Relaxed surfaces of BiSeO4 (P21/c)

Miller indices refer to the conventional cell with roughly a = 5.7 Å, b = 5.8 Å, c = 21.2 Å, beta = 88.6°. A slab's termination, or an adsorbate's site, needn't be the most stable one. Unless it was free, the lattice is the bulk crystal's, which may come from another functional.

A (001) slab (8 Bi, 32 O and 8 Se atoms), relaxed in r2SCAN+rVV10:
48
Lattice="5.5775 0 0 0 5.7607 0 0 0 37.856" pbc="T T F"
O 2.912 1.997 7.476
Se 2.859 1.596 9.009
O 2.584 0.014 9.404
O 4.262 2.085 9.827
O 1.587 2.346 9.867
Bi 0.255 0.649 10.612
Se 3.049 4.008 11.367
O 1.559 4.729 11.999
O 4.103 5.228 12.049
O 0.618 1.551 12.496
O 3.357 2.845 12.554
Bi 0.019 3.435 13.575
Bi 2.442 0.549 13.654
O 1.738 4.539 14.707
O 4.59 5.689 14.937
O 1.042 1.792 15.226
O 4.163 2.444 15.303
Se 5.122 1.14 15.982
Bi 2.389 3.551 16.571
O 1.051 5.292 17.694
O 3.041 1.5 17.78
O 0.423 2.811 17.859
O 4.017 4.674 17.934
Se 5.535 4.299 18.439
Se 3.094 1.461 19.417
O 4.612 1.087 19.922
O 2.629 2.95 19.997
O 0.012 4.261 20.076
O 2.001 0.468 20.162
Bi 0.664 2.21 21.285
Se 3.508 4.621 21.874
O 4.466 3.316 22.553
O 2.01 3.969 22.63
O 4.04 0.072 22.919
O 1.314 1.222 23.149
Bi 0.61 5.212 24.202
Bi 3.033 2.326 24.281
O 5.272 2.916 25.302
O 2.434 4.21 25.36
O 4.526 0.533 25.807
O 1.493 1.032 25.857
Se 0.003 1.753 26.489
Bi 2.797 5.112 27.244
O 1.465 3.414 27.989
O 4.367 3.676 28.029
O 0.468 5.746 28.452
Se 0.193 4.165 28.847
O 0.141 3.764 30.38

A (001) slab (16 Bi, 64 O and 16 Se atoms), relaxed in r2SCAN+rVV10 with the first 50 atoms held:
96
Lattice="5.5775 0 0 0 5.7607 0 0 0 59.0631" pbc="T T F"
Se 5.55 4.274 18.395
Se 3.08 1.487 19.461
O 4.578 1.125 19.994
O 2.616 2.974 20.001
O 5.569 4.263 20.022
O 1.981 0.514 20.191
Bi 0.638 2.29 21.286
Se 3.49 4.655 21.87
O 4.451 3.366 22.537
O 1.994 4 22.572
O 3.954 0.081 22.948
O 1.248 1.327 23.206
Bi 0.602 5.264 24.203
Bi 2.959 2.384 24.257
O 2.313 4.207 25.253
O 5.184 2.961 25.512
O 4.688 0.486 25.923
O 1.566 1.12 25.887
Se 0.07 1.775 26.59
Bi 2.923 5.17 27.173
O 1.579 3.394 28.269
O 3.569 1.383 28.437
O 0.945 0.093 28.458
O 4.56 4.005 28.466
Se 0.481 4.368 28.999
Se 3.589 1.393 30.064
O 5.087 1.755 30.598
O 0.5 4.378 30.626
O 3.124 5.667 30.605
O 2.49 2.366 30.794
Bi 1.147 0.59 31.89
Se 3.999 3.986 32.473
O 4.959 5.275 33.141
O 2.503 4.641 33.176
O 4.463 2.799 33.552
O 1.757 1.554 33.81
Bi 1.111 3.377 34.807
Bi 3.467 0.496 34.86
O 2.821 4.434 35.857
O 0.115 5.68 36.115
O 2.075 1.76 36.491
O 5.196 2.395 36.526
Se 0.579 1.106 37.193
Bi 3.431 3.471 37.777
O 2.088 5.247 38.872
O 4.078 1.498 39.041
O 1.454 2.787 39.062
O 5.069 4.636 39.069
Se 0.989 4.274 39.602
Se 4.097 1.487 40.668
O 2.908 1.942 7.449
Se 2.862 1.549 8.984
O 2.578 5.73 9.387
O 4.269 2.033 9.794
O 1.595 2.305 9.845
Bi 0.268 0.604 10.592
Se 3.064 3.959 11.345
O 1.571 4.677 11.977
O 4.113 5.181 12.03
O 0.636 1.506 12.476
O 3.375 2.794 12.527
Bi 2.459 0.498 13.633
Bi 0.041 3.39 13.555
O 1.761 4.485 14.682
O 4.61 5.645 14.91
O 1.054 1.743 15.209
O 4.173 2.396 15.286
Se 5.136 1.092 15.961
Bi 2.415 3.5 16.555
O 1.085 5.258 17.671
O 3.065 1.496 17.821
O 0.431 2.776 17.839
O 4.041 4.662 17.871
O 0.028 1.099 41.193
O 3.639 2.985 41.224
O 1.004 4.264 41.242
O 2.985 0.502 41.392
Bi 1.655 2.261 42.508
Se 4.511 4.669 43.102
O 5.473 3.365 43.777
O 3.015 4.018 43.854
O 5.037 0.116 44.153
O 2.309 1.276 44.381
Bi 1.611 5.262 45.43
Bi 4.028 2.371 45.508
O 0.694 2.967 46.536
O 3.433 4.255 46.587
O 5.534 0.579 47.033
O 2.499 1.083 47.086
Se 1.006 1.802 47.718
Bi 3.801 5.157 48.471
O 2.475 3.456 49.219
O 5.378 3.728 49.269
O 1.491 0.031 49.676
Se 1.207 4.212 50.079
O 1.161 3.819 51.614
